Relaxed structures from a DFT study of interstitial O at the (011) twin boundary in MnP-type NiSi

They can include metastable forms and reference structures, such as a clean host or a free molecule. Learned potentials proposed many of the starting structures, and made any amorphous part.

A periodic cell (Ni80OSi80), relaxed in r2SCAN with the first 24 atoms held:
161
Lattice="5.111 6.4961 0 -5.111 6.4961 0 0 0 28.746" pbc="T T T"
Ni 1.278 2.086 0
Ni -1.278 2.733 0
Ni -1.278 5.334 0
Ni 3.833 5.334 0
Ni -3.833 5.981 0
Ni 1.278 5.981 0
Ni 1.278 8.582 0
Ni -1.278 9.229 0
Si -0.401 0.762 0.951
Si 0.401 4.01 0.951
Si -0.401 7.258 0.951
Si 0.401 10.507 0.951
Si -2.846 5.54 1.96
Si 2.265 5.54 1.96
Si -2.265 8.788 1.96
Si 2.846 8.788 1.96
Si -0.291 2.292 26.787
Si 0.291 5.54 26.787
Si -0.291 8.788 26.787
Si 0.291 12.036 26.787
Si -2.956 4.011 27.796
Si 2.155 4.01 27.796
Si -2.155 7.258 27.796
Si 2.956 7.258 27.796
Ni -1.217 4.209 2.666
Ni -3.893 7.461 2.671
Ni 1.215 7.46 2.67
Ni -1.22 10.705 2.672
Ni 1.314 3.662 3.06
Ni -1.318 6.91 3.06
Ni 3.792 6.909 3.058
Ni 1.315 10.158 3.062
Si -0.347 2.341 3.816
Si 0.342 5.59 3.818
Si -0.347 8.836 3.825
Si 0.344 12.089 3.813
Si -2.182 3.979 4.765
Si 2.919 3.977 4.768
Si -2.926 7.229 4.771
Si 2.179 7.226 4.765
Ni 3.864 5.934 5.546
Ni 1.23 2.679 5.56
Ni -1.241 5.929 5.558
Ni 1.245 9.173 5.559
Ni -1.319 2.089 5.888
Ni -3.794 5.338 5.878
Ni 1.312 5.341 5.892
Ni -1.32 8.587 5.9
Si -0.37 10.545 6.635
Si 0.351 0.781 6.661
Si -0.376 4.04 6.666
Si 0.363 7.287 6.672
Si -2.196 5.668 7.624
Si 2.917 5.663 7.625
Si -2.939 8.891 7.627
Si 2.22 8.911 7.625
Ni 1.231 4.342 8.376
Ni -1.251 7.609 8.398
Ni 3.875 7.593 8.426
Ni 1.235 10.867 8.36
Ni -3.822 7.004 8.738
Ni -1.335 10.279 8.679
Ni -1.314 3.778 8.757
Ni 1.328 7.019 8.752
Si 0.383 9.005 9.432
Si -0.34 5.705 9.49
Si 0.345 2.46 9.57
Si -0.36 12.175 9.569
Si -2.945 4.082 10.465
Si 2.155 4.117 10.458
Si 2.943 7.309 10.518
Si -2.32 7.357 10.453
Ni -1.25 9.357 11.058
Ni -1.255 2.744 11.315
Ni 1.266 6.005 11.343
Ni -3.882 5.997 11.36
Ni -1.365 5.371 11.497
Ni 1.359 8.71 11.508
Ni 1.308 2.237 11.689
Ni 3.783 5.449 11.663
Si -0.361 7.382 11.855
Si 0.255 4.156 12.438
Si 0.278 10.565 12.43
Si -0.309 0.875 12.456
Si -2.146 9.11 13.226
O -1.072 7.799 13.276
Si 2.834 8.81 13.438
Si -2.929 5.579 13.474
Si 2.142 5.717 13.492
Ni -1.263 4.237 14.285
Ni 1.309 3.629 14.386
Ni 3.849 6.923 14.433
Ni -3.85 7.526 14.404
Ni 1.238 10.122 14.434
Ni -1.283 10.786 14.472
Ni -1.295 6.709 14.774
Ni 1.388 7.518 14.828
Si -0.39 2.389 15.345
Si 0.425 5.51 15.379
Si 0.408 12.131 15.379
Si -0.391 8.867 15.53
Si -2.826 4.148 16.357
Si 2.287 4.107 16.381
Si 2.953 7.397 16.463
Si -2.314 7.452 16.478
Ni 3.91 5.441 17.15
Ni -1.226 5.5 17.121
Ni 1.185 2.248 17.171
Ni 1.266 8.723 17.171
Ni -1.299 2.795 17.497
Ni -3.806 6.018 17.519
Ni 1.339 6.031 17.468
Ni -1.322 9.292 17.603
Si -0.344 0.849 18.295
Si 0.34 4.139 18.265
Si -0.328 7.345 18.274
Si 0.377 10.583 18.292
Si -2.18 5.725 19.213
Si 2.921 5.715 19.221
Si 2.22 8.975 19.241
Si -2.944 8.983 19.257
Ni -1.226 3.78 20.024
Ni -3.865 7.019 20.028
Ni 1.252 7.028 20.011
Ni -1.238 10.274 20.033
Ni -1.309 7.619 20.345
Ni 1.314 4.374 20.353
Ni 3.801 7.603 20.368
Ni 1.334 10.865 20.359
Si 0.364 2.42 21.129
Si -0.363 5.675 21.114
Si 0.375 8.918 21.114
Si -0.359 12.152 21.125
Si -2.182 4.048 22.092
Si 2.916 4.051 22.092
Si -2.913 7.298 22.091
Si 2.195 7.295 22.09
Ni -1.232 8.6 22.848
Ni -1.234 2.098 22.861
Ni -3.866 5.348 22.854
Ni 1.237 5.351 22.855
Ni 1.317 2.688 23.197
Ni -1.31 5.939 23.188
Ni 3.799 5.938 23.193
Ni 1.319 9.186 23.189
Si 0.374 0.737 23.983
Si -0.368 3.988 23.984
Si 0.372 7.238 23.981
Si -0.366 10.484 23.978
Si -2.897 5.592 24.927
Si 2.209 5.592 24.928
Si -2.206 8.84 24.925
Si 2.902 8.841 24.929
Ni 1.241 3.663 25.689
Ni -1.237 6.912 25.687
Ni 3.873 6.911 25.688
Ni 1.24 10.16 25.687
Ni -1.338 4.212 26.08
Ni -3.771 7.46 26.079
Ni 1.339 7.46 26.08
Ni -1.336 10.708 26.075

A slab (Ni80OSi80), relaxed in r2SCAN with the first 24 atoms held:
161
Lattice="5.111 6.4961 0 -5.111 6.4961 0 0 0 40.47" pbc="T T F"
Si -0.293 2.347 19.711
Si 0.298 5.595 19.711
Si -0.293 8.843 19.711
Si 0.298 12.091 19.711
Si -2.95 4.055 20.719
Si 2.161 4.055 20.719
Si -2.156 7.303 20.719
Si 2.955 7.303 20.719
Ni 1.278 2.13 21.662
Ni -1.276 2.772 21.68
Ni -1.273 5.379 21.662
Ni 3.838 5.378 21.662
Ni -3.829 6.02 21.68
Ni 1.282 6.02 21.68
Ni 1.278 8.627 21.662
Ni -1.276 9.268 21.68
Si -0.399 0.802 22.62
Si 0.404 4.05 22.62
Si -0.399 7.298 22.62
Si 0.404 10.546 22.62
Si -2.842 5.568 23.636
Si 2.269 5.568 23.636
Si -2.263 8.816 23.636
Si 2.848 8.816 23.636
O -3.04 6.944 5.138
Si -2.746 8.31 6.134
Si 2.199 5.651 6.538
Si -2.979 5.861 6.456
Si 2.926 8.921 6.525
Ni 1.331 3.64 7.139
Ni 1.269 10.28 7.186
Ni 3.826 7.017 7.322
Ni -1.411 4.391 7.37
Ni -1.281 6.984 7.453
Ni -1.314 10.899 7.485
Ni 1.326 7.593 7.556
Ni -3.821 7.571 7.905
Si 0.345 5.578 8.137
Si -0.39 8.96 8.12
Si -0.383 2.523 8.243
Si 0.323 12.116 8.197
Si -2.858 4.156 9.21
Si 2.246 4.175 9.166
Si 2.897 7.468 9.292
Si -2.147 7.506 9.405
Ni -1.22 5.508 10.007
Ni 3.862 5.512 10.037
Ni 1.228 8.768 10.034
Ni 1.232 2.307 10.073
Ni -3.8 6.102 10.271
Ni 1.309 6.074 10.289
Ni -1.303 2.847 10.394
Ni -1.293 9.38 10.354
Si -0.342 0.897 11.132
Si 0.369 4.173 11.137
Si -0.329 7.408 11.146
Si 0.385 10.678 11.116
Si -2.209 5.789 12.065
Si 2.898 5.792 12.081
Si -2.901 9.058 12.112
Si 2.194 9.053 12.103
Ni -1.236 3.857 12.891
Ni -3.861 7.103 12.881
Ni 1.243 7.105 12.889
Ni -1.226 10.361 12.878
Ni 1.322 4.449 13.224
Ni -1.309 7.678 13.225
Ni 3.799 7.688 13.208
Ni 1.323 10.933 13.222
Si 0.368 2.498 13.997
Si -0.363 5.738 13.998
Si 0.36 8.993 14.003
Si -0.355 12.244 13.992
Si -2.191 4.111 14.968
Si 2.925 4.111 14.96
Si -2.917 7.359 14.966
Si 2.201 7.36 14.967
Ni -1.233 2.166 15.739
Ni -3.869 5.411 15.745
Ni 1.244 5.412 15.739
Ni -1.236 8.659 15.746
Ni 1.319 2.748 16.085
Ni -1.312 5.998 16.082
Ni 3.803 5.996 16.079
Ni 1.318 9.244 16.087
Si 0.371 0.8 16.878
Si -0.363 4.049 16.875
Si 0.373 7.294 16.877
Si -0.366 10.544 16.878
Si -2.901 5.648 17.828
Si 2.212 5.647 17.824
Si -2.204 8.896 17.829
Si 2.909 8.896 17.825
Ni 1.243 3.718 18.599
Ni -1.236 6.965 18.599
Ni 3.875 6.964 18.6
Ni 1.243 10.213 18.6
Ni -1.332 4.269 18.978
Ni -3.772 7.518 18.981
Ni 1.339 7.517 18.979
Ni -1.334 10.766 18.98
Ni -1.215 4.239 24.355
Ni -3.89 7.487 24.355
Ni 1.221 7.487 24.355
Ni -1.215 10.735 24.355
Ni 1.318 3.693 24.743
Ni -1.312 6.941 24.744
Ni 3.799 6.941 24.743
Ni 1.318 10.189 24.743
Si -0.34 2.372 25.516
Si 0.346 5.62 25.516
Si -0.34 8.868 25.516
Si 0.346 12.116 25.516
Si -2.186 4.021 26.465
Si 2.925 4.021 26.464
Si -2.919 7.269 26.464
Si 2.192 7.269 26.465
Ni 1.244 2.718 27.267
Ni -1.238 5.966 27.267
Ni 3.873 5.966 27.267
Ni 1.244 9.214 27.267
Ni -1.315 2.136 27.597
Ni -3.79 5.384 27.597
Ni 1.321 5.384 27.597
Ni -1.315 8.632 27.596
Si 0.357 0.83 28.377
Si -0.351 4.078 28.377
Si 0.357 7.326 28.377
Si -0.351 10.575 28.377
Si -2.192 5.681 29.346
Si 2.919 5.681 29.346
Si -2.913 8.929 29.346
Si 2.198 8.929 29.346
Ni 1.252 4.371 30.132
Ni -1.246 7.619 30.132
Ni 3.865 7.62 30.132
Ni 1.252 10.868 30.132
Ni -1.32 3.791 30.44
Ni -3.785 7.039 30.44
Ni 1.326 7.039 30.44
Ni -1.32 10.287 30.44
Si 0.34 2.479 31.211
Si -0.334 5.727 31.211
Si 0.34 8.975 31.211
Si -0.334 12.223 31.211
Si -2.898 3.962 32.262
Si 2.212 3.962 32.263
Si -2.207 7.209 32.263
Si 2.904 7.209 32.263
Ni -1.206 2.65 32.953
Ni -3.899 5.898 32.954
Ni 1.211 5.898 32.954
Ni -1.206 9.146 32.954
Ni 1.279 2.015 33.191
Ni -1.273 5.263 33.19
Ni 3.839 5.263 33.19
Ni 1.279 8.511 33.19
Si -0.4 0.713 33.966
Si 0.406 3.961 33.966
Si -0.4 7.209 33.966
Si 0.406 10.457 33.966

A slab (Ni80OSi80), relaxed in r2SCAN with the first 24 atoms held:
161
Lattice="5.111 6.4961 0 -5.111 6.4961 0 0 0 40.47" pbc="T T F"
Si -0.293 2.347 19.711
Si 0.298 5.595 19.711
Si -0.293 8.843 19.711
Si 0.298 12.091 19.711
Si -2.95 4.055 20.719
Si 2.161 4.055 20.719
Si -2.156 7.303 20.719
Si 2.955 7.303 20.719
Ni 1.278 2.13 21.662
Ni -1.276 2.772 21.68
Ni -1.273 5.379 21.662
Ni 3.838 5.378 21.662
Ni -3.829 6.02 21.68
Ni 1.282 6.02 21.68
Ni 1.278 8.627 21.662
Ni -1.276 9.268 21.68
Si -0.399 0.802 22.62
Si 0.404 4.05 22.62
Si -0.399 7.298 22.62
Si 0.404 10.546 22.62
Si -2.842 5.568 23.636
Si 2.269 5.568 23.636
Si -2.263 8.816 23.636
Si 2.848 8.816 23.636
O -2.551 7.268 5.302
Si -2.878 5.998 6.448
Si -2.419 8.543 6.449
Si 2.116 5.67 6.477
Si 2.939 8.908 6.493
Ni 1.287 10.302 7.082
Ni 1.305 3.665 7.22
Ni -1.363 10.74 7.181
Ni 3.799 6.976 7.296
Ni -1.394 4.393 7.378
Ni 1.341 7.584 7.548
Ni -1.195 6.948 7.593
Ni -3.837 7.554 7.886
Si -0.318 8.985 8.149
Si 0.265 12.06 8.089
Si -0.403 2.494 8.227
Si 0.402 5.555 8.215
Si -2.895 4.149 9.154
Si 2.308 4.181 9.171
Si 2.89 7.439 9.288
Si -2.19 7.501 9.439
Ni -1.241 5.495 9.996
Ni 1.233 8.756 10.048
Ni 1.212 2.315 10.066
Ni 3.883 5.51 10.053
Ni -3.83 6.084 10.217
Ni 1.323 6.066 10.345
Ni -1.282 9.37 10.346
Ni -1.326 2.842 10.364
Si -0.344 0.905 11.13
Si 0.346 4.163 11.132
Si 0.395 10.673 11.114
Si -0.335 7.394 11.151
Si -2.236 5.785 12.045
Si 2.917 5.799 12.102
Si 2.193 9.05 12.108
Si -2.909 9.064 12.106
Ni -1.244 3.859 12.883
Ni -3.865 7.111 12.884
Ni 1.241 7.101 12.89
Ni -1.225 10.357 12.873
Ni 1.317 4.456 13.213
Ni -1.318 7.677 13.221
Ni 3.802 7.692 13.215
Ni 1.321 10.933 13.223
Si 0.365 2.508 13.997
Si -0.372 5.738 13.992
Si 0.358 8.989 14.003
Si -0.352 12.243 13.997
Si -2.195 4.109 14.966
Si 2.92 4.112 14.955
Si -2.921 7.362 14.967
Si 2.201 7.36 14.968
Ni -1.234 2.167 15.741
Ni -3.871 5.412 15.745
Ni 1.242 5.413 15.735
Ni -1.238 8.66 15.743
Ni 1.318 2.75 16.085
Ni -1.314 5.998 16.079
Ni 3.801 5.995 16.082
Ni 1.316 9.243 16.088
Si 0.369 0.801 16.879
Si -0.364 4.05 16.875
Si 0.37 7.294 16.875
Si -0.366 10.543 16.877
Si -2.902 5.648 17.827
Si 2.211 5.646 17.823
Si -2.205 8.896 17.828
Si 2.909 8.896 17.826
Ni 1.242 3.718 18.6
Ni -1.237 6.965 18.599
Ni 3.874 6.964 18.601
Ni 1.242 10.213 18.601
Ni -1.333 4.27 18.978
Ni -3.772 7.518 18.982
Ni 1.338 7.517 18.977
Ni -1.334 10.766 18.979
Ni -1.215 4.239 24.355
Ni -3.89 7.486 24.354
Ni 1.221 7.486 24.355
Ni -1.215 10.735 24.355
Ni 1.318 3.692 24.743
Ni -1.312 6.94 24.744
Ni 3.799 6.94 24.743
Ni 1.318 10.188 24.743
Si -0.34 2.371 25.516
Si 0.346 5.619 25.516
Si -0.34 8.867 25.515
Si 0.346 12.115 25.515
Si -2.186 4.018 26.464
Si 2.925 4.019 26.464
Si -2.92 7.266 26.464
Si 2.192 7.266 26.464
Ni 1.243 2.715 27.267
Ni -1.238 5.963 27.267
Ni 3.873 5.963 27.267
Ni 1.244 9.212 27.267
Ni -1.315 2.133 27.596
Ni -3.79 5.381 27.596
Ni 1.321 5.381 27.596
Ni -1.315 8.629 27.596
Si 0.357 0.827 28.376
Si -0.351 4.075 28.376
Si 0.357 7.323 28.376
Si -0.351 10.571 28.376
Si -2.192 5.676 29.345
Si 2.919 5.676 29.345
Si -2.913 8.924 29.345
Si 2.198 8.924 29.345
Ni 1.252 4.367 30.131
Ni -1.246 7.615 30.131
Ni 3.865 7.615 30.131
Ni 1.252 10.863 30.131
Ni -1.32 3.786 30.439
Ni -3.785 7.034 30.439
Ni 1.326 7.034 30.439
Ni -1.32 10.282 30.439
Si 0.34 2.474 31.21
Si -0.334 5.722 31.21
Si 0.34 8.97 31.21
Si -0.333 12.218 31.21
Si -2.899 3.956 32.262
Si 2.213 3.956 32.262
Si -2.207 7.204 32.262
Si 2.904 7.204 32.262
Ni -1.206 2.644 32.952
Ni -3.899 5.892 32.953
Ni 1.211 5.892 32.953
Ni -1.206 9.14 32.953
Ni 1.279 2.01 33.189
Ni -1.272 5.257 33.189
Ni 3.839 5.257 33.189
Ni 1.278 8.506 33.189
Si -0.4 0.708 33.965
Si 0.406 3.955 33.965
Si -0.4 7.204 33.965
Si 0.406 10.452 33.965

A slab (Ni80OSi80), relaxed in r2SCAN with the first 24 atoms held:
161
Lattice="5.111 6.4961 0 -5.111 6.4961 0 0 0 40.47" pbc="T T F"
Si -0.293 2.347 19.711
Si 0.298 5.595 19.711
Si -0.293 8.843 19.711
Si 0.298 12.091 19.711
Si -2.95 4.055 20.719
Si 2.161 4.055 20.719
Si -2.156 7.303 20.719
Si 2.955 7.303 20.719
Ni 1.278 2.13 21.662
Ni -1.276 2.772 21.68
Ni -1.273 5.379 21.662
Ni 3.838 5.378 21.662
Ni -3.829 6.02 21.68
Ni 1.282 6.02 21.68
Ni 1.278 8.627 21.662
Ni -1.276 9.268 21.68
Si -0.399 0.802 22.62
Si 0.404 4.05 22.62
Si -0.399 7.298 22.62
Si 0.404 10.546 22.62
Si -2.842 5.568 23.636
Si 2.269 5.568 23.636
Si -2.263 8.816 23.636
Si 2.848 8.816 23.636
Si -2.957 5.711 6.501
Si 2.154 5.711 6.501
Si -2.151 8.96 6.502
Si 2.96 8.96 6.502
Ni 1.283 3.765 7.285
Ni -1.279 7.013 7.284
Ni 3.832 7.013 7.284
Ni 1.283 10.261 7.285
Ni -1.344 4.402 7.513
Ni -3.764 7.65 7.512
Ni 1.347 7.65 7.512
Ni -1.344 10.898 7.513
Si -0.348 2.464 8.21
Si 0.351 5.713 8.21
Si -0.348 8.96 8.21
Si 0.351 12.209 8.21
Si -2.886 4.226 9.26
Si 2.225 4.226 9.26
Si -2.222 7.474 9.26
Si 2.889 7.474 9.26
Ni 1.232 2.292 10.026
Ni -1.229 5.54 10.026
Ni 3.882 5.54 10.026
Ni 1.232 8.788 10.026
Ni -1.306 2.867 10.343
Ni -3.802 6.115 10.344
Ni 1.309 6.115 10.344
Ni -1.306 9.363 10.343
Si -0.356 0.93 11.129
Si 0.359 4.178 11.128
Si -0.356 7.426 11.129
Si 0.359 10.674 11.128
Si -2.198 5.818 12.092
Si 2.913 5.818 12.092
Si -2.91 9.066 12.092
Si 2.202 9.066 12.092
Ni -1.237 3.874 12.881
Ni -3.87 7.123 12.88
Ni 1.241 7.123 12.881
Ni -1.237 10.371 12.88
Ni 1.318 4.459 13.208
Ni -1.315 7.707 13.208
Ni 3.796 7.707 13.208
Ni 1.318 10.955 13.208
Si 0.364 2.514 13.998
Si -0.361 5.762 13.998
Si 0.364 9.01 13.998
Si -0.361 12.258 13.997
Si -2.194 4.121 14.961
Si 2.917 4.121 14.961
Si -2.913 7.368 14.961
Si 2.198 7.369 14.962
Ni -1.237 2.175 15.737
Ni -3.871 5.423 15.737
Ni 1.24 5.423 15.737
Ni -1.237 8.671 15.737
Ni 1.317 2.755 16.085
Ni -1.312 6.003 16.085
Ni 3.798 6.003 16.084
Ni 1.317 9.251 16.085
Si 0.368 0.808 16.876
Si -0.364 4.056 16.876
Si 0.368 7.304 16.876
Si -0.364 10.552 16.876
Si -2.904 5.649 17.825
Si 2.207 5.649 17.824
Si -2.203 8.897 17.824
Si 2.908 8.898 17.825
Ni 1.242 3.717 18.6
Ni -1.238 6.966 18.601
Ni 3.873 6.966 18.6
Ni 1.242 10.213 18.6
Ni -1.334 4.271 18.977
Ni -3.772 7.519 18.977
Ni 1.339 7.519 18.977
Ni -1.334 10.767 18.977
Ni -1.215 4.239 24.354
Ni -3.89 7.488 24.358
Ni 1.221 7.489 24.356
Ni -1.215 10.735 24.358
Ni 1.319 3.692 24.744
Ni -1.313 6.939 24.74
Ni 3.799 6.941 24.746
Ni 1.317 10.188 24.744
Si -0.34 2.372 25.517
Si 0.347 5.621 25.509
Si -0.342 8.865 25.518
Si 0.347 12.117 25.518
Si -2.187 4.019 26.463
Si 2.931 4.019 26.466
Si -2.915 7.269 26.466
Si 2.19 7.268 26.467
Ni 1.25 2.716 27.266
Ni -1.235 5.965 27.259
Ni 3.874 5.968 27.27
Ni 1.24 9.211 27.261
Ni -1.316 2.137 27.598
Ni -3.787 5.386 27.599
Ni 1.324 5.381 27.584
Ni -1.31 8.629 27.607
Si 0.359 0.832 28.382
Si -0.345 4.079 28.366
Si 0.358 7.319 28.385
Si -0.344 10.577 28.381
Si -2.183 5.689 29.343
Si 2.907 5.692 29.345
Si -2.905 8.929 29.35
Si 2.185 8.93 29.344
Ni 1.253 4.371 30.129
Ni 3.861 7.623 30.124
Ni 1.257 10.879 30.137
Ni -1.239 7.621 30.159
Ni -1.316 3.78 30.413
Ni -3.777 7.047 30.441
Ni -1.32 10.297 30.434
Ni 1.319 7.049 30.457
Si 0.338 2.478 31.207
Si -0.339 5.715 31.212
Si 0.335 8.992 31.221
Si -0.337 12.237 31.198
Si -2.876 3.959 32.26
Si 2.228 3.969 32.262
Si -2.169 7.221 32.296
Si 2.896 7.213 32.268
Ni -3.891 5.906 32.919
Ni -1.197 2.644 32.961
Ni 1.2 5.902 32.96
Ni -1.198 9.156 32.973
Ni 1.285 2.02 33.181
Ni -1.277 5.278 33.174
Ni 3.845 5.277 33.181
Ni 1.281 8.521 33.188
Si -0.379 0.71 33.943
Si 0.407 3.983 33.908
Si 0.413 10.466 33.915
Si -0.32 7.236 34.154
O -0.904 6.909 35.545

A slab (Ni80OSi80), relaxed in r2SCAN with the first 24 atoms held:
161
Lattice="5.111 6.4961 0 -5.111 6.4961 0 0 0 40.47" pbc="T T F"
Si -0.293 2.347 19.711
Si 0.298 5.595 19.711
Si -0.293 8.843 19.711
Si 0.298 12.091 19.711
Si -2.95 4.055 20.719
Si 2.161 4.055 20.719
Si -2.156 7.303 20.719
Si 2.955 7.303 20.719
Ni 1.278 2.13 21.662
Ni -1.276 2.772 21.68
Ni -1.273 5.379 21.662
Ni 3.838 5.378 21.662
Ni -3.829 6.02 21.68
Ni 1.282 6.02 21.68
Ni 1.278 8.627 21.662
Ni -1.276 9.268 21.68
Si -0.399 0.802 22.62
Si 0.404 4.05 22.62
Si -0.399 7.298 22.62
Si 0.404 10.546 22.62
Si -2.842 5.568 23.636
Si 2.269 5.568 23.636
Si -2.263 8.816 23.636
Si 2.848 8.816 23.636
O -1.543 5.742 5.877
Si -3.156 5.751 6.169
Si 2.139 5.741 6.539
Si 2.915 8.97 6.514
Si -2.198 9.029 6.58
Ni -1.238 7.106 7.24
Ni 1.265 10.318 7.226
Ni 1.255 3.811 7.322
Ni 3.82 7.037 7.304
Ni -1.31 4.399 7.398
Ni -3.796 7.659 7.426
Ni 1.348 7.664 7.541
Ni -1.353 10.933 7.562
Si -0.376 2.497 8.208
Si -0.327 8.99 8.207
Si 0.37 12.235 8.222
Si 0.349 5.743 8.28
Si -2.843 4.203 9.192
Si -2.226 7.474 9.206
Si 2.221 4.249 9.288
Si 2.892 7.473 9.285
Ni 1.232 2.304 9.992
Ni -1.242 5.545 10.014
Ni 3.894 5.543 10.05
Ni 1.236 8.792 10.039
Ni -3.785 6.108 10.325
Ni -1.3 9.371 10.322
Ni -1.314 2.851 10.388
Ni 1.309 6.122 10.388
Si -0.327 0.924 11.131
Si 0.342 4.178 11.132
Si -0.374 7.434 11.125
Si 0.379 10.676 11.121
Si -2.195 5.804 12.089
Si 2.918 5.823 12.107
Si -2.91 9.06 12.072
Si 2.191 9.063 12.108
Ni -1.236 3.862 12.901
Ni -3.861 7.115 12.887
Ni 1.233 7.119 12.889
Ni -1.237 10.368 12.869
Ni 1.316 4.454 13.205
Ni -1.32 7.703 13.211
Ni 3.804 7.708 13.207
Ni 1.32 10.951 13.214
Si 0.376 2.508 14
Si -0.369 5.755 13.997
Si 0.359 9.007 13.999
Si -0.358 12.256 13.996
Si -2.196 4.121 14.971
Si 2.917 4.119 14.953
Si -2.911 7.366 14.967
Si 2.2 7.371 14.961
Ni -1.235 2.175 15.734
Ni -3.873 5.422 15.742
Ni 1.241 5.424 15.73
Ni -1.237 8.672 15.737
Ni 1.319 2.756 16.087
Ni -1.313 6.004 16.088
Ni 3.798 6.001 16.082
Ni 1.315 9.251 16.088
Si 0.366 0.809 16.876
Si -0.361 4.056 16.877
Si 0.369 7.303 16.877
Si -0.366 10.552 16.876
Si -2.904 5.65 17.827
Si 2.208 5.647 17.821
Si -2.203 8.898 17.826
Si 2.909 8.897 17.823
Ni 1.243 3.717 18.602
Ni -1.237 6.965 18.601
Ni 3.873 6.965 18.601
Ni 1.242 10.214 18.6
Ni -1.333 4.27 18.979
Ni -3.773 7.519 18.978
Ni 1.339 7.518 18.977
Ni -1.334 10.767 18.978
Ni -1.215 4.238 24.355
Ni -3.89 7.486 24.355
Ni 1.221 7.486 24.355
Ni -1.215 10.735 24.356
Ni 1.318 3.692 24.743
Ni -1.312 6.94 24.744
Ni 3.799 6.94 24.743
Ni 1.318 10.188 24.743
Si -0.34 2.37 25.515
Si 0.346 5.619 25.516
Si -0.34 8.867 25.515
Si 0.346 12.115 25.516
Si -2.186 4.018 26.464
Si 2.925 4.018 26.464
Si -2.919 7.266 26.464
Si 2.192 7.266 26.464
Ni 1.243 2.715 27.267
Ni -1.238 5.963 27.267
Ni 3.873 5.963 27.267
Ni 1.244 9.211 27.267
Ni -1.315 2.132 27.596
Ni -3.79 5.38 27.596
Ni 1.321 5.38 27.596
Ni -1.315 8.628 27.596
Si 0.357 0.827 28.376
Si -0.351 4.075 28.376
Si 0.357 7.323 28.376
Si -0.351 10.571 28.376
Si -2.192 5.676 29.345
Si 2.919 5.676 29.345
Si -2.913 8.924 29.345
Si 2.198 8.924 29.345
Ni 1.252 4.366 30.131
Ni -1.246 7.614 30.131
Ni 3.865 7.614 30.131
Ni 1.252 10.862 30.13
Ni -1.32 3.785 30.438
Ni -3.785 7.033 30.439
Ni 1.326 7.034 30.439
Ni -1.32 10.281 30.438
Si 0.34 2.474 31.21
Si -0.334 5.721 31.209
Si 0.34 8.97 31.21
Si -0.333 12.217 31.21
Si -2.899 3.955 32.261
Si 2.213 3.955 32.262
Si -2.207 7.203 32.261
Si 2.904 7.203 32.262
Ni -1.206 2.643 32.952
Ni -3.9 5.892 32.953
Ni 1.211 5.891 32.953
Ni -1.206 9.14 32.953
Ni 1.279 2.009 33.189
Ni -1.273 5.257 33.188
Ni 3.839 5.257 33.189
Ni 1.279 8.505 33.189
Si -0.4 0.707 33.965
Si 0.406 3.955 33.965
Si -0.4 7.203 33.965
Si 0.406 10.451 33.965
